Relaxed structures: Fm-3m NdTe(100) on Fm-3m TiC(100)

1 cell of NdTe(100) on 2 of TiC(100), with [01-1] along [001]; the film is strained by −3.5% and −3.5% in the plane and +0.6% along its normal. The learned potential PET-MAD placed the film on the substrate, for up to three pairs of terminations. DFT then relaxed up to 6 Å on each side of the interface, with the rest of the substrate held and the rest of the film rigid, and the same atoms of each slab alone.

The strained slab of Fm-3m NdTe(100) alone (4 Nd and 4 Te atoms), relaxed in r2SCAN+rVV10:
8
Lattice="3.0589 3.0589 0 -3.0589 3.0589 0 0 0 24" pbc="T T F"
Te -1.461 4.599 6.736
Nd -1.461 1.54 7.524
Nd -1.463 4.598 9.983
Te -1.463 1.539 10.645
Te -1.466 4.588 13.511
Nd -1.467 1.53 13.799
Nd -1.473 4.596 16.627
Te -1.472 1.536 17.222
